Relaxed point defects in Sr6ZrO8 (Fm-3m)

Each is one defect in a periodic cell, named by the atoms that it adds and removes. Nearby atoms may have rearranged, and its site needn't be the most stable one. Unless it was free, the lattice is the bulk crystal's, which may come from another functional.

One O vacancy (O31Sr24Zr4, charge +2), loosely relaxed in r2SCAN:
59
Lattice="0 10.1444 0 -10.1444 0 0 0 0 10.1444" pbc="T T T"
O -2.246 0 0.001
Zr -0.285 0.003 0
O -10.072 2.063 0.001
Sr -2.568 2.594 0
O -5.095 2.934 0.002
O -7.242 5.073 0.001
Zr -5.048 5.073 0.001
O -2.937 5.073 0.002
O -5.097 7.213 0
Sr -7.621 7.423 0.002
Sr -2.572 7.552 0
O -10.073 8.087 0.002
O -10.072 0.001 2.061
O -5.067 5.073 2.135
Sr -10.141 2.542 2.543
O -7.601 2.508 2.504
Sr -5.068 2.541 2.542
O -2.526 2.526 2.524
Sr -10.136 7.602 2.543
O -7.597 7.639 2.508
Sr -5.064 7.606 2.54
O -2.522 7.622 2.523
Sr -2.567 0.003 2.595
Sr -7.58 5.073 2.591
Sr -2.527 5.074 2.56
Sr -7.619 0.002 2.726
O -5.097 0.001 2.933
O -10.117 5.072 2.929
O -7.244 0 5.074
Zr -5.051 0.002 5.074
O -2.94 0.002 5.073
O -5.065 2.135 5.074
Sr -7.579 2.589 5.07
Sr -2.524 2.559 5.072
O -10.115 2.93 5.074
Zr -10.141 5.073 5.074
O -7.973 5.072 5.073
O -2.123 5.074 5.074
O -10.119 7.217 5.073
Sr -7.583 7.556 5.075
Sr -2.528 7.589 5.072
O -5.069 8.014 5.072
O -5.096 0.001 7.215
O -10.118 5.073 7.219
Sr -7.618 0.002 7.422
Sr -2.57 0.001 7.552
Sr -10.138 2.542 7.604
O -7.598 2.509 7.636
Sr -5.066 2.54 7.607
O -2.524 2.524 7.621
Sr -7.583 5.075 7.556
Sr -2.527 5.072 7.588
Sr -10.135 7.603 7.604
O -7.597 7.64 7.641
Sr -5.064 7.605 7.604
O -2.521 7.621 7.621
O -5.068 5.073 8.011
O -10.073 0.001 8.085
Sr -7.618 2.722 10.141

One O vacancy (O31Sr24Zr4, charge +1, atomic moments summing to 0.2 μB), relaxed in r2SCAN:
59
Lattice="0 10.1444 0 -10.1444 0 0 0 0 10.1444" pbc="T T T"
O -2.192 0.003 -0.001
Zr -0.19 0.001 0.002
O -10.111 2.097 0.001
Sr -7.608 2.648 0.001
Sr -2.553 2.58 0.001
O -5.075 2.941 0
O -7.222 5.073 0.001
Zr -5.055 5.074 0.001
O -2.925 5.074 0.001
O -5.074 7.207 0.001
Sr -7.61 7.497 0.001
Sr -2.553 7.566 0.001
O -10.112 8.05 0.002
O -10.112 0.001 2.098
O -5.071 5.073 2.139
Sr -10.136 2.543 2.541
O -7.603 2.528 2.528
Sr -5.068 2.533 2.533
O -2.527 2.53 2.529
Sr -10.137 7.604 2.542
O -7.604 7.618 2.528
Sr -5.069 7.614 2.533
O -2.527 7.618 2.529
Sr -2.553 0.002 2.58
Sr -7.593 5.073 2.568
Sr -2.539 5.074 2.553
Sr -7.61 0.001 2.65
O -5.074 0.001 2.938
O -10.135 5.073 2.93
O -7.221 0.001 5.073
Zr -5.055 0.001 5.073
O -2.924 0.001 5.072
O -5.07 2.138 5.073
Sr -7.593 2.568 5.073
Sr -2.538 2.553 5.073
O -10.135 2.931 5.073
Zr -10.142 5.073 5.073
O -7.988 5.073 5.073
O -2.132 5.073 5.073
O -10.134 7.215 5.073
Sr -7.593 7.577 5.073
Sr -2.539 7.593 5.073
O -5.07 8.009 5.073
O -5.074 0.001 7.207
O -10.135 5.073 7.216
Sr -7.609 0.001 7.498
Sr -2.552 0.002 7.566
Sr -10.136 2.542 7.604
O -7.602 2.528 7.619
Sr -5.068 2.534 7.612
O -2.527 2.53 7.617
Sr -7.593 5.073 7.578
Sr -2.539 5.074 7.593
Sr -10.137 7.604 7.604
O -7.604 7.619 7.619
Sr -5.069 7.613 7.613
O -2.527 7.617 7.617
O -10.11 0.001 8.049
O -5.07 5.074 8.007

One Sr vacancy (O32Sr23Zr4, charge -2), loosely relaxed in r2SCAN:
59
Lattice="0 10.1444 0 -10.1444 0 0 0 0 10.1444" pbc="T T T"
Zr -10.138 0.008 0.001
Zr -5.071 5.052 0.018
Sr -7.609 7.609 0.02
Sr -2.534 7.606 0.016
Sr -7.724 2.556 0.077
Sr -2.417 2.556 0.076
O -5.068 5.089 2.125
O 0 9.991 2.071
O -7.472 2.535 2.534
Sr -5.073 2.535 2.536
O -2.672 2.535 2.534
Sr -7.724 4.992 2.508
Sr -2.414 4.994 2.511
Sr -10.142 7.604 2.534
O -7.603 7.608 2.542
Sr -5.069 7.608 2.53
O -2.536 7.609 2.538
Sr -7.725 0.079 2.553
Sr -2.417 0.078 2.556
O -5.072 10.124 2.945
O -10.141 5.22 2.998
Sr -7.724 2.514 4.991
Sr -2.418 2.512 4.992
Zr -5.071 0.021 5.052
O -5.07 2.127 5.091
O -7.99 5.072 5.068
O -2.151 5.069 5.071
Zr 0.001 5.067 5.067
O -10.141 7.257 5.109
Sr -7.607 7.606 5.064
Sr -2.531 7.603 5.059
O -5.069 7.993 5.077
O -7.227 10.135 5.077
O -2.915 10.134 5.078
O -10.143 2.998 5.222
O -5.071 10.133 7.225
O -10.143 5.107 7.258
Sr -7.608 0.016 7.606
Sr -2.533 0.019 7.608
Sr -10.141 2.533 7.607
O -7.604 2.539 7.607
Sr -5.07 2.533 7.608
O -2.536 2.542 7.608
Sr -7.608 5.06 7.602
Sr -2.532 5.064 7.604
O -7.594 7.609 7.612
Sr -5.074 7.606 7.603
O -2.552 7.612 7.609
Sr -0.001 7.604 7.606
O -5.07 5.079 7.988
O -10.143 10.102 7.955
O -10.143 2.076 9.992
O -5.07 2.945 10.125
O -7.227 5.078 10.131
O -2.915 5.077 10.133
O -5.071 7.223 10.13
O 0.001 7.962 10.103
O -7.986 10.142 10.14
O -2.147 10.141 10.143

One Sr vacancy (O32Sr23Zr4, charge -1, atomic moments summing to 0.8 μB), loosely relaxed in r2SCAN:
59
Lattice="0 10.1444 0 -10.1444 0 0 0 0 10.1444" pbc="T T T"
Sr -7.685 2.548 0.044
Zr -5.067 5.057 0.015
Sr -7.597 7.606 0.004
Sr -2.541 7.608 0.007
O -7.998 10.14 0
Zr 0.001 10.117 0.003
Sr -2.443 2.55 0.053
O -5.067 5.082 2.129
O -0.004 9.996 2.079
O -7.445 2.542 2.528
Sr -5.07 2.535 2.531
O -2.695 2.532 2.545
Sr -7.704 5.027 2.514
Sr -2.43 5.023 2.515
O -7.606 7.612 2.531
Sr -5.072 7.607 2.536
O -2.538 7.607 2.534
Sr 0.001 7.607 2.536
Sr -2.435 0.047 2.555
Sr -7.71 0.051 2.554
O -5.073 10.133 2.941
O -10.135 5.217 2.989
Sr -7.696 2.52 5.022
Sr -2.455 2.522 5.031
Zr -5.074 0.015 5.055
O -5.075 2.132 5.081
Zr -10.142 5.098 5.065
O -7.998 5.069 5.07
O -2.143 5.074 5.067
O 0 7.251 5.11
Sr -7.599 7.605 5.058
Sr -2.545 7.607 5.061
O -5.073 7.997 5.079
O -7.228 10.141 5.077
O -2.921 10.143 5.077
O -0.009 2.988 5.232
O -10.142 5.101 7.243
O -5.072 10.138 7.223
Sr -7.597 0.007 7.61
Sr -2.546 0.005 7.61
O -7.609 2.536 7.606
Sr -5.072 2.535 7.603
O -2.535 2.535 7.614
Sr 0 2.536 7.606
Sr -7.595 5.065 7.602
Sr -2.545 5.063 7.601
Sr -10.143 7.608 7.609
O -7.597 7.608 7.604
Sr -5.071 7.607 7.608
O -2.543 7.607 7.606
O -5.069 5.076 7.991
O -10.143 10.115 7.971
O -10.131 2.083 9.979
O -2.144 0.001 10.142
O -5.064 2.939 10.127
O -7.219 5.071 10.136
O -2.913 5.072 10.135
O -5.068 7.219 10.137
O -10.141 7.965 10.107

One Zr vacancy (O32Sr24Zr3, charge -4), relaxed in r2SCAN:
59
Lattice="0 10.1444 0 -10.1444 0 0 0 0 10.1444" pbc="T T T"
Sr -7.683 2.46 0
Sr -2.46 2.46 0.002
O 0.001 2.696 -0.001
O -5.072 2.954 -0.001
O -7.191 5.071 0
Zr -5.073 5.072 0
O -2.956 5.07 0
O -5.073 7.189 0
O -0.001 7.449 0
Sr -7.684 7.682 0
Sr -2.462 7.682 0
O -2.697 10.143 0.001
O -5.073 5.071 2.159
Sr -7.686 0 2.461
Sr -2.461 0.001 2.461
Sr -5.074 2.483 2.484
Sr -0.002 2.459 2.46
Sr -7.661 5.074 2.484
Sr -2.484 5.074 2.484
O -7.596 7.595 2.55
Sr -5.074 7.661 2.483
Sr -0.001 7.682 2.461
O -7.596 2.551 2.551
O -2.552 2.552 2.552
O -2.551 7.595 2.55
O -0.001 10.142 2.708
O -5.073 0 2.954
O -0.001 5.07 2.953
O -7.19 0 5.071
Zr -5.073 0 5.072
O -5.073 2.158 5.072
Sr -7.664 2.481 5.074
Sr -2.483 2.481 5.074
O -0.001 2.955 5.071
O -7.987 5.072 5.072
O -2.16 5.071 5.073
Zr -0.001 5.072 5.072
O 0 7.189 5.072
Sr -7.663 7.662 5.071
Sr -2.481 7.662 5.072
O -5.073 7.986 5.072
O -2.956 10.143 5.073
O -5.073 -0.001 7.191
O -0.001 5.072 7.191
O 0.001 0 7.438
O -7.596 2.55 7.595
O -2.552 2.55 7.596
O -7.596 7.594 7.594
O -2.552 7.595 7.594
Sr -7.683 0 7.683
Sr -2.461 0 7.684
Sr -5.075 2.482 7.661
Sr -0.002 2.46 7.683
Sr -7.663 5.072 7.661
Sr -2.484 5.073 7.66
Sr -5.074 7.66 7.66
Sr -0.002 7.683 7.683
O -5.073 5.071 7.985
O -7.451 -0.001 10.143

One Zr vacancy (O32Sr24Zr3, charge -3, atomic moments summing to 0.8 μB), relaxed in r2SCAN:
59
Lattice="0 10.1444 0 -10.1444 0 0 0 0 10.1444" pbc="T T T"
O -7.47 0.001 0
O -2.676 -0.001 0.001
Sr -7.664 2.484 0
Sr -2.484 2.483 0
O -0.001 2.675 0.001
O -5.075 2.95 0
O -7.196 5.072 0
Zr -5.073 5.072 0
O -2.951 5.072 0
O -5.073 7.194 0.001
O -0.002 7.468 0
Sr -2.484 7.66 -0.001
O -5.074 5.072 2.155
Sr -2.487 0 2.483
O -7.598 2.545 2.547
Sr -5.072 2.499 2.499
O -2.546 2.547 2.546
Sr 0 2.486 2.483
Sr -7.646 5.07 2.5
Sr -2.5 5.073 2.499
O -7.598 7.597 2.545
Sr -5.072 7.645 2.499
O -2.547 7.598 2.546
Sr -0.001 7.659 2.482
Sr -7.66 10.143 2.483
O -0.002 0 2.685
O -5.073 0 2.949
O -0.001 5.073 2.949
O -7.195 0 5.073
Zr -5.073 0 5.072
O -2.951 0 5.072
O -5.073 2.154 5.072
Sr -7.648 2.498 5.072
Sr -2.499 2.498 5.072
O -0.001 2.95 5.074
O -7.991 5.073 5.072
O -2.156 5.072 5.073
Zr -0.001 5.072 5.072
O -0.002 7.194 5.072
Sr -7.648 7.646 5.071
Sr -2.5 7.646 5.071
O -5.074 7.99 5.073
O -5.075 0 7.195
O -0.001 5.072 7.196
O -0.001 0.001 7.459
O -7.598 2.544 7.597
Sr -5.072 2.499 7.646
O -2.546 2.545 7.598
Sr -7.647 5.069 7.646
Sr -2.501 5.071 7.646
O -7.598 7.595 7.597
Sr -5.072 7.645 7.646
O -2.546 7.598 7.596
Sr -2.487 -0.001 7.662
Sr 0 2.486 7.663
Sr 0.001 7.659 7.663
Sr -7.661 10.142 7.662
O -5.073 5.073 7.989
Sr -7.663 7.662 10.143

One interstitial O atom (O33Sr24Zr4, charge -2), loosely relaxed in r2SCAN:
61
Lattice="0 10.1444 0 -10.1444 0 0 0 0 10.1444" pbc="T T T"
O -7.187 5.054 0.016
Zr -5.054 5.052 0.043
O -5.066 2.868 0.071
O -2.873 5.066 0.054
O -10.136 10.138 2.128
O -5.055 5.066 2.185
Sr -2.536 0 2.534
Sr -10.139 2.535 2.534
O -7.614 2.519 2.516
O -2.519 2.526 2.521
Sr -7.594 5.062 2.544
Sr -2.547 5.072 2.547
O -7.583 7.59 2.497
Sr -5.055 7.604 2.524
O -2.512 7.617 2.509
Sr -7.595 10.12 2.545
Sr -5.067 2.56 2.558
Sr -10.112 7.602 2.557
O -5.066 0.072 2.864
O -0.052 5.069 2.869
O -8.182 4.921 4.917
O -4.921 8.199 4.884
Zr -5.052 0.043 5.048
O -2.179 5.051 5.049
O -7.185 0.018 5.05
O -2.87 0.055 5.062
O -5.055 2.186 5.063
Sr -7.593 2.548 5.057
Sr -2.546 2.547 5.066
O -0.051 2.876 5.066
Zr -0.036 5.059 5.051
O -0.022 7.189 5.052
Sr -7.404 7.419 5.075
Sr -2.569 7.58 5.052
O -5.857 5.907 5.905
O -5.055 0.001 7.182
O -0.022 5.054 7.181
Sr -7.404 5.082 7.417
Sr -5.079 7.446 7.442
O -7.585 2.503 7.587
Sr -5.056 2.526 7.602
O -2.514 2.514 7.613
Sr -10.115 2.556 7.599
Sr -2.567 5.057 7.577
Sr -10.108 7.566 7.564
O -2.506 7.587 7.582
Sr -7.585 10.108 7.566
Sr -2.539 10.118 7.587
O -7.657 7.656 7.652
O -10.139 10.138 7.989
O -4.92 4.888 8.199
O -10.135 2.129 10.137
Sr -7.593 2.545 10.118
Sr -2.536 2.535 10.139
O -5.055 7.187 10.142
Sr -7.587 7.571 10.104
Sr -2.538 7.589 10.112
O -10.139 7.993 10.137
Zr -10.119 10.124 10.122
O -7.989 10.136 10.134
O -2.124 10.134 10.133

One interstitial O atom (O33Sr24Zr4, charge -1, atomic moments summing to 0.9 μB), loosely relaxed in r2SCAN:
61
Lattice="0 10.1444 0 -10.1444 0 0 0 0 10.1444" pbc="T T T"
Zr -5.064 5.047 0.044
O -2.906 5.057 0.014
O -5.064 2.884 0.054
O -10.138 10.142 2.126
O -5.074 5.082 2.171
Sr -10.143 2.526 2.52
O -7.615 2.524 2.516
O -2.525 2.528 2.52
Sr -7.623 5.063 2.504
Sr -2.536 5.069 2.53
O -7.596 7.597 2.529
Sr -5.063 7.639 2.473
O -2.525 7.61 2.521
Sr -7.607 10.13 2.541
Sr -2.525 10.141 2.516
Sr -5.071 2.554 2.553
Sr -10.13 7.616 2.568
O -5.065 0.051 2.871
O -0.021 5.066 2.877
O -5.031 8.114 4.919
Zr -5.063 0.022 5.036
O -2.902 0.009 5.046
Sr -7.599 2.541 5.05
O -8.082 5.005 4.971
O -2.14 5.04 5.022
Zr -0.014 5.059 5.048
O -7.205 10.134 5.048
O -5.064 2.153 5.061
Sr -2.536 2.532 5.056
O -0.013 2.891 5.058
O -0.003 7.192 5.052
Sr -7.425 7.445 5.085
Sr -2.613 7.551 5.06
O -5.403 5.737 6.059
O -0.014 5.061 7.176
O -5.063 10.137 7.181
Sr -7.449 5.083 7.477
Sr -2.642 5.073 7.514
O -7.595 2.535 7.585
Sr -5.063 2.507 7.6
O -2.529 2.531 7.596
Sr -10.131 2.572 7.609
Sr -10.125 7.569 7.558
O -7.621 7.631 7.617
Sr -5.057 7.588 7.589
O -2.52 7.606 7.598
Sr -7.623 10.135 7.557
Sr -2.515 10.136 7.574
O -10.143 10.143 7.983
O -5.031 4.933 8.149
O -10.136 2.135 10.135
Sr -7.594 2.523 10.119
Sr -2.532 2.535 10.128
O -7.21 5.052 10.136
O -5.058 7.197 10.13
Sr -7.62 7.575 10.12
Sr -2.498 7.571 10.128
O -10.134 7.995 10.134
Zr -10.134 10.133 10.12
O -7.995 10.127 10.125
O -2.135 10.129 10.121

One interstitial Zr atom (O32Sr24Zr5, charge +3, atomic moments summing to 0.6 μB), loosely relaxed in r2SCAN:
61
Lattice="0 10.1444 0 -10.1444 0 0 0 0 10.1444" pbc="T T T"
Sr -2.512 2.513 0.011
O -5.064 2.985 0.045
O -2.983 5.065 0.045
O -10.141 10.142 2.136
Sr -7.664 5.065 2.408
Sr -5.063 7.667 2.409
Sr -2.512 0.013 2.511
O -7.608 2.533 2.532
Sr -5.086 2.509 2.506
Sr -0.011 2.513 2.511
Sr -2.506 5.089 2.505
Sr -10.134 7.625 2.501
O -7.595 7.596 2.518
O -2.532 7.61 2.532
Sr -7.623 10.135 2.501
O -2.561 2.563 2.561
O -5.064 0.046 2.979
O -0.044 5.066 2.978
O -5.166 5.168 3
Zr -9.869 5.047 5.041
O -7.857 4.997 4.992
Zr -4.993 4.997 4.996
O -4.994 7.857 4.993
Zr -5.045 9.869 5.042
O -2.983 0.047 5.063
Sr -7.666 2.412 5.063
Sr -2.506 2.508 5.086
O -0.045 2.985 5.062
O -10.115 7.126 5.054
Sr -7.623 7.625 5.058
Sr -2.409 7.669 5.063
O -7.123 10.117 5.054
O -5.166 3.002 5.166
O -2.997 5.168 5.166
O -10.114 5.059 7.12
O -5.057 10.117 7.12
Sr -10.134 2.506 7.622
O -7.595 2.52 7.595
O -2.532 2.533 7.608
Sr -7.622 5.061 7.62
Sr -10.12 7.621 7.618
O -7.599 7.601 7.599
Sr -5.059 7.625 7.621
O -2.518 7.596 7.595
Sr -7.619 10.122 7.618
Sr -2.503 10.136 7.622
Sr -5.063 2.411 7.665
Sr -2.409 5.065 7.665
O -4.993 4.996 7.854
O -10.134 10.137 7.988
Zr -5.044 5.046 9.867
O -10.14 2.139 10.14
Sr -7.623 2.506 10.134
O -7.124 5.06 10.112
O -5.057 7.126 10.113
Sr -7.619 7.621 10.12
Sr -2.503 7.625 10.134
O -10.134 7.992 10.133
Zr -10.136 10.139 10.135
O -7.989 10.137 10.133
O -2.137 10.142 10.14

O in place of one Sr atom (O33Sr23Zr4, charge -2), loosely relaxed in r2SCAN:
60
Lattice="0 10.1444 0 -10.1444 0 0 0 0 10.1444" pbc="T T T"
Zr -5.058 5.038 0.026
O -2.895 5.056 0
Sr -7.587 7.606 0.014
Sr -2.516 7.602 0.017
O -2.135 10.138 0.005
Sr -2.364 2.544 0.083
Sr -7.73 2.55 0.066
O -5.074 5.072 2.13
O -10.109 9.943 2.052
O -7.534 2.525 2.537
Sr -5.209 2.527 2.536
O -2.965 2.525 2.538
O -1.484 2.521 2.537
Sr -7.733 4.996 2.512
Sr -2.367 4.98 2.514
Sr -10.123 7.601 2.536
O -7.583 7.597 2.537
Sr -5.052 7.597 2.536
O -2.513 7.597 2.54
Sr -7.733 0.054 2.558
Sr -2.367 0.07 2.555
O -5.073 10.123 2.943
O -10.11 5.25 3.023
Zr -5.058 0.016 5.047
Sr -7.734 2.507 5.009
Sr -2.366 2.507 4.994
O -5.075 2.117 5.082
Zr -10.118 5.064 5.08
O -7.967 5.073 5.077
O -2.134 5.058 5.064
O -10.123 7.261 5.119
Sr -7.584 7.596 5.06
Sr -2.513 7.593 5.062
O -5.045 7.987 5.079
O -7.21 10.126 5.082
O -2.895 10.137 5.069
O -10.11 3.008 5.259
O -5.044 10.128 7.223
O -10.123 5.113 7.275
Sr -7.582 0.003 7.613
Sr -2.511 0.008 7.614
Sr -10.125 2.53 7.607
O -7.584 2.526 7.609
Sr -5.053 2.526 7.605
O -2.515 2.53 7.611
Sr -7.584 5.049 7.602
Sr -2.512 5.053 7.597
Sr -10.125 7.601 7.609
O -7.571 7.6 7.609
Sr -5.055 7.599 7.61
O -2.536 7.604 7.61
O -10.122 10.091 7.944
O -5.044 5.068 7.995
O -10.108 2.042 9.956
O -5.071 2.935 10.132
O -7.21 5.073 10.134
O -5.048 7.209 10.139
O -10.126 7.935 10.098
Zr -10.119 10.13 10.141
O -7.967 10.129 10.136

O in place of one Sr atom (O33Sr23Zr4, charge -4), loosely relaxed in r2SCAN:
60
Lattice="0 10.1444 0 -10.1444 0 0 0 0 10.1444" pbc="T T T"
O -0.179 9.842 1.839
O -5.129 5.108 2.077
Sr -2.535 0.076 2.326
Sr -0.137 2.626 2.254
O -7.596 2.596 2.417
Sr -0.092 7.509 2.379
O -2.626 7.598 2.444
Sr -5.162 7.71 2.422
Sr -5.063 2.503 2.463
Sr -7.615 5.045 2.5
Sr -2.647 4.985 2.478
O -7.703 7.603 2.469
Sr -8.08 0.093 2.723
O -2.592 2.548 2.661
O -5.087 0.02 2.852
O -0.055 5.051 2.919
O -9.84 1.177 4.022
Zr -5.127 0.051 4.981
O -5.256 2.106 4.973
Sr -1.935 2.126 4.959
Sr -7.98 2.409 4.987
O -8.041 5.164 5.01
O -2.171 5.207 5.003
O -0.029 7.343 4.964
Sr -7.631 7.618 4.987
Sr -2.603 7.677 4.979
O -5.125 7.967 4.98
Zr -0.073 5.2 5.084
O -7.219 10.046 5.074
O -3.02 10.078 5.051
O -10.119 3.301 5.57
O -5.156 0.03 7.172
O -2.582 2.559 7.318
O -0.087 5.352 7.298
Sr -7.698 0.056 7.506
Sr -5.055 2.593 7.451
Sr -2.603 5.029 7.539
Sr -7.706 5.069 7.548
O -7.657 7.638 7.519
Sr -5.135 7.63 7.53
O -2.638 7.644 7.517
Sr -0.092 7.754 7.457
O -7.663 2.556 7.58
Sr -2.681 0.125 7.671
O -0.115 0.108 7.857
Sr -0.17 2.728 7.876
O -5.147 5.11 7.904
O -0.023 7.901 9.93
O -5.201 2.995 10.034
Sr -2.583 7.564 10.043
O -2.19 9.981 10.018
O -8.048 10.065 10.021
Zr -0.074 10.093 9.999
O -9.98 2.026 10.123
Sr -7.544 2.424 10.096
Zr -5.099 5.036 10.069
O -7.295 5.091 10.083
O -3.03 5.189 10.074
O -5.155 7.269 10.055
Sr -7.667 7.619 10.072

O in place of one Sr atom (O33Sr23Zr4, charge -1, atomic moments summing to 0.9 μB), loosely relaxed in r2SCAN:
60
Lattice="0 10.1444 0 -10.1444 0 0 0 0 10.1444" pbc="T T T"
O -2.134 0.007 0.002
Sr -2.378 2.563 0.037
Zr -5.056 5.041 0.023
O -7.202 5.068 0
O -2.894 5.066 0.009
Sr -7.58 7.603 0.014
Sr -2.528 7.606 0.003
Sr -7.711 2.551 0.064
O -5.055 5.064 2.142
O -0.006 9.951 2.081
O -7.495 2.524 2.535
Sr -5.173 2.518 2.537
O -2.862 2.538 2.533
O -1.424 2.52 2.543
Sr -7.709 4.994 2.515
Sr -2.436 5.062 2.526
Sr -10.117 7.597 2.533
O -7.596 7.596 2.537
Sr -5.073 7.596 2.537
O -2.522 7.602 2.537
Sr -2.432 10.142 2.548
Sr -7.711 0.053 2.558
O -5.054 10.128 2.926
O -0.008 5.24 2.991
Zr -5.057 0.016 5.046
Sr -7.716 2.5 5.008
Sr -2.381 2.49 5.034
O -5.051 2.12 5.077
O -2.132 5.047 5.072
Zr -10.125 5.065 5.117
O -7.988 5.065 5.074
O -10.129 7.247 5.1
Sr -7.581 7.593 5.061
Sr -2.525 7.593 5.072
O -5.048 7.99 5.074
O -7.203 10.127 5.073
O -2.895 10.131 5.062
O -10.112 3.015 5.261
O -5.049 10.129 7.21
O -10.132 5.11 7.261
Sr -7.576 0.002 7.607
Sr -2.531 0 7.608
Sr -10.111 2.528 7.609
O -7.586 2.527 7.608
Sr -5.056 2.527 7.609
O -2.505 2.529 7.608
Sr -7.577 5.052 7.61
Sr -2.533 5.06 7.61
Sr -10.128 7.601 7.606
O -7.583 7.599 7.61
Sr -5.062 7.598 7.609
O -2.534 7.602 7.609
O -5.049 5.069 8.004
O -10.132 10.092 7.959
O -10.11 2.038 9.958
O -5.049 2.933 10.14
O -5.049 7.207 10.143
O -10.13 7.95 10.112
Zr -10.127 10.131 10.105
O -7.989 10.132 10.143

O in place of one Sr atom (O33Sr23Zr4, charge -3, atomic moments summing to 0.9 μB), loosely relaxed in r2SCAN:
60
Lattice="0 10.1444 0 -10.1444 0 0 0 0 10.1444" pbc="T T T"
O -0.089 10.001 1.953
O -5.135 5.099 2.079
Sr -0.149 2.616 2.273
Sr -2.53 0.103 2.376
Sr -5.051 2.501 2.391
O -7.633 2.584 2.439
Sr -2.626 5.02 2.415
Sr -0.081 7.575 2.424
Sr -5.138 7.673 2.427
Sr -7.632 5.068 2.488
O -7.683 7.634 2.482
O -2.606 7.632 2.466
Sr -7.863 0.071 2.597
O -2.604 2.58 2.606
O -5.138 0.006 2.852
O -0.055 5.085 2.876
O -10.033 1.073 4.127
Zr -5.118 0.038 4.994
O -5.159 2.117 4.989
Sr -7.846 2.436 4.982
Sr -2.329 2.363 4.98
O -8.045 5.115 5.006
O -2.182 5.135 5.006
Zr -0.075 5.143 5.043
O -0.044 7.286 4.986
Sr -7.649 7.615 5.003
Sr -2.601 7.648 5.002
O -5.131 7.971 4.981
O -7.232 10.087 5.047
O -3.024 10.097 5.026
O -0.022 3.133 5.276
O -5.14 0.017 7.171
O -0.059 5.206 7.219
O -2.592 2.559 7.367
Sr -7.675 0.031 7.525
O -7.665 2.55 7.534
Sr -5.052 2.565 7.548
Sr -7.67 5.068 7.533
O -7.658 7.624 7.527
Sr -5.119 7.628 7.524
O -2.61 7.632 7.533
Sr -0.079 7.68 7.504
Sr -2.586 5.016 7.61
Sr -2.637 0.106 7.669
Sr -0.141 2.633 7.726
O -0.07 0.041 7.905
O -5.135 5.106 7.917
O -5.246 3.009 10.048
O -5.163 7.273 10.05
O -0.023 7.938 10.008
Zr -0.062 10.137 10.04
O -10.016 2.069 10.078
Sr -7.605 2.493 10.076
O -7.308 5.106 10.075
Zr -5.112 5.06 10.077
O -3.044 5.227 10.077
Sr -7.664 7.622 10.081
Sr -2.596 7.61 10.067
O -2.15 10 10.062
O -8.017 10.1 10.065

O in place of one Zr atom (O33Sr24Zr3, charge -2), loosely relaxed in r2SCAN:
60
Lattice="0 10.1444 0 -10.1444 0 0 0 0 10.1444" pbc="T T T"
O -0.038 0.013 1.661
O -5.078 5.074 2.125
Sr -0.001 2.566 2.442
Sr -0.008 7.572 2.434
Sr -7.576 10.14 2.433
Sr -2.571 10.139 2.441
O -7.609 2.531 2.512
Sr -5.07 2.53 2.471
O -2.537 2.532 2.513
Sr -7.626 5.069 2.469
Sr -2.531 5.067 2.471
O -7.617 7.608 2.505
Sr -5.078 7.617 2.47
O -2.544 7.604 2.508
O -5.076 0.002 2.892
O -0.006 5.069 2.895
O 0.001 10.132 3.114
Zr -5.075 0 5.04
O -2.954 0.004 5.017
O -5.076 2.152 5.03
Sr -7.644 2.502 5.044
Sr -2.507 2.505 5.041
O -0.002 2.949 5.026
O -7.996 5.07 5.028
O -2.153 5.074 5.031
Zr -0.002 5.068 5.04
O -0.006 7.188 5.02
Sr -7.651 7.64 5.037
Sr -2.504 7.648 5.037
O -5.08 7.994 5.027
O -7.194 10.143 5.023
O -0.002 5.073 7.148
O -5.068 10.141 7.149
O -0.001 10.129 7.443
Sr -7.654 0.006 7.604
O -7.601 2.55 7.57
Sr -5.071 2.503 7.607
O -2.542 2.533 7.568
Sr 0.001 2.486 7.603
Sr -7.642 5.082 7.604
Sr -2.507 5.062 7.606
Sr -10.137 7.647 7.605
O -7.593 7.61 7.564
Sr -5.064 7.633 7.601
O -2.538 7.591 7.566
Sr -2.491 10.134 7.599
O -5.073 5.069 7.962
O -7.408 0.008 10.104
O -2.733 0.011 10.098
Sr -7.649 2.495 10.109
Sr -2.49 2.501 10.111
O -10.14 2.73 10.114
O -5.068 2.952 10.114
O -7.19 5.077 10.112
Zr -5.068 5.075 10.101
O -2.946 5.077 10.114
O -5.07 7.198 10.112
O -10.143 7.412 10.099
Sr -7.651 7.653 10.103
Sr -2.487 7.659 10.106

O in place of one Zr atom (O33Sr24Zr3, charge -6), loosely relaxed in r2SCAN:
60
Lattice="0 10.1444 0 -10.1444 0 0 0 0 10.1444" pbc="T T T"
O -2.959 5.089 0.047
Sr -8.096 7.803 0.044
Sr -1.912 7.756 0.013
O -7.184 5.035 0.091
O -10.126 8.976 1.061
O -5.059 5.098 2.165
Sr -10.134 2.733 2.35
Sr -5.045 7.865 2.276
Sr -1.954 10.103 2.32
Sr -5.065 2.353 2.399
Sr -8.034 10.107 2.372
O -7.578 2.576 2.487
O -2.543 2.565 2.471
Sr -7.499 5.073 2.547
Sr -2.618 5.084 2.518
O -7.587 7.567 2.589
O -2.505 7.583 2.558
Sr -10.104 7.468 2.746
O -5.18 0.021 2.939
O -0.012 5.089 2.927
O -10.076 0.618 3.363
Zr -5.09 0.016 5.018
O -5.081 2.158 4.973
Sr -7.848 2.323 4.977
Sr -2.379 2.351 4.974
O -2.185 5.077 5.047
O -0.034 3.006 5.082
Zr -0.014 5.035 5.089
O -8.015 5.067 5.066
O -0.014 7.192 5.092
Sr -7.487 7.58 5.086
Sr -2.639 7.616 5.058
O -5.067 7.985 5.051
O -7.196 10.074 5.109
O -2.977 10.091 5.052
O -0.06 4.977 7.103
O -5.078 0.1 7.157
O -0.014 0.089 7.45
Sr 0 7.84 7.382
O -2.573 2.599 7.543
Sr -5.106 2.693 7.475
O -7.623 2.604 7.556
O -7.585 7.675 7.568
O -2.546 7.672 7.568
Sr -7.619 0.048 7.67
Sr -2.549 0.047 7.664
Sr -0.02 2.48 7.657
Sr -2.371 5.169 7.78
Sr -5.076 7.744 7.806
Sr -7.955 5.209 7.92
O -5.065 5.18 7.996
O -10.038 6.682 9.407
O -2.699 0.043 10.083
O -7.396 0.067 10.089
Sr -7.622 2.479 10.108
Sr -2.531 2.483 10.097
O -0.005 2.68 10.071
O -5.066 2.99 10.051
Zr -5.078 5.131 10.129
O -5.15 7.204 10.13
